Relaxed structures: Fm-3m MgSe(100) on P63mc GaN(11-20)

2 cells of MgSe(100) on 1 of GaN(11-20), with [010] along [0001]; the film is strained by +1.1% and −4.9% in the plane and +1.5% along its normal. The learned potential PET-MAD placed the film on the substrate, for up to three pairs of terminations. DFT then relaxed up to 6 Å on each side of the interface, with the rest of the substrate held and the rest of the film rigid, and the same atoms of each slab alone.

The interface (24 Ga, 14 Mg, 24 N and 14 Se atoms), relaxed in r2SCAN+rVV10:
76
Lattice="5.1828 0 0 0 5.512 0 0 0 50.4" pbc="T T F"
N 3.25 0.934 7.035
N 0.658 4.575 7.036
Ga 5.057 0.725 7.264
Ga 2.465 4.783 7.262
N 0.642 1.835 8.622
Ga 2.592 1.857 8.584
N 3.233 3.675 8.622
Ga 5.181 3.653 8.583
N 3.223 0.927 10.212
Ga 5.177 0.911 10.239
N 0.632 4.583 10.211
Ga 2.586 4.6 10.239
N 0.639 1.837 11.806
Ga 2.591 1.837 11.806
Ga 0 3.675 11.806
N 3.23 3.675 11.806
Ga 0 0.919 13.398
N 3.23 0.919 13.398
N 0.639 4.593 13.398
Ga 2.591 4.593 13.398
N 0.639 1.837 14.989
Ga 2.591 1.837 14.989
Ga 0 3.675 14.989
N 3.23 3.675 14.989
Ga 0 0.919 16.58
N 3.23 0.919 16.58
N 0.639 4.593 16.58
Ga 2.591 4.593 16.58
N 0.639 1.837 18.171
Ga 2.591 1.837 18.171
Ga 0 3.675 18.171
N 3.23 3.675 18.171
Ga 0 0.917 19.758
N 3.232 0.918 19.757
N 0.64 4.595 19.757
Ga 2.591 4.596 19.758
N 0.639 1.831 21.346
Ga 2.589 1.848 21.332
N 3.23 3.683 21.346
Ga 5.18 3.666 21.332
N 3.239 0.923 22.927
N 0.648 4.591 22.927
Ga 0.003 0.902 22.952
Ga 2.595 4.612 22.952
Ga 2.543 1.936 24.397
Ga 5.134 3.578 24.397
N 0.648 1.808 24.504
N 3.24 3.707 24.504
Mg 0.471 1.371 26.541
Mg 3.062 4.145 26.541
Se 3.091 1.305 26.765
Se 0.499 4.211 26.765
Se 0.439 1.388 29.474
Mg 3.027 1.383 29.541
Mg 0.436 4.138 29.541
Se 3.03 4.131 29.474
Mg 0.442 1.382 32.257
Se 3.033 1.382 32.257
Se 0.442 4.138 32.257
Mg 3.033 4.138 32.257
Se 0.442 1.382 35.023
Mg 3.033 1.382 35.023
Mg 0.442 4.138 35.023
Se 3.033 4.138 35.023
Mg 0.442 1.382 37.788
Se 3.033 1.382 37.788
Se 0.442 4.138 37.788
Mg 3.033 4.138 37.788
Se 0.442 1.379 40.506
Se 3.033 4.135 40.506
Mg 3.034 1.384 40.629
Mg 0.442 4.14 40.629
Mg 0.444 1.38 43.157
Mg 3.035 4.136 43.157
Se 3.036 1.375 43.391
Se 0.445 4.131 43.391

The strained slab of Fm-3m MgSe(100) alone (14 Mg and 14 Se atoms), relaxed in r2SCAN+rVV10:
28
Lattice="5.1828 0 0 0 5.512 0 0 0 30.24" pbc="T T F"
Se 3.033 1.383 6.729
Se 0.442 4.139 6.729
Mg 0.442 1.384 6.985
Mg 3.033 4.14 6.985
Mg 3.033 1.384 9.515
Mg 0.442 4.14 9.515
Se 0.442 1.383 9.621
Se 3.033 4.139 9.621
Mg 0.443 1.384 12.355
Se 3.034 1.384 12.355
Se 0.443 4.14 12.355
Mg 3.034 4.14 12.355
Se 0.443 1.384 15.12
Mg 3.034 1.384 15.12
Mg 0.443 4.14 15.12
Se 3.034 4.14 15.12
Mg 0.443 1.384 17.885
Se 3.034 1.384 17.885
Se 0.443 4.14 17.885
Mg 3.034 4.14 17.885
Se 0.443 1.382 20.604
Se 3.034 4.138 20.604
Mg 3.034 1.387 20.726
Mg 0.443 4.143 20.726
Mg 0.445 1.383 23.254
Mg 3.036 4.139 23.254
Se 3.037 1.378 23.488
Se 0.446 4.134 23.488
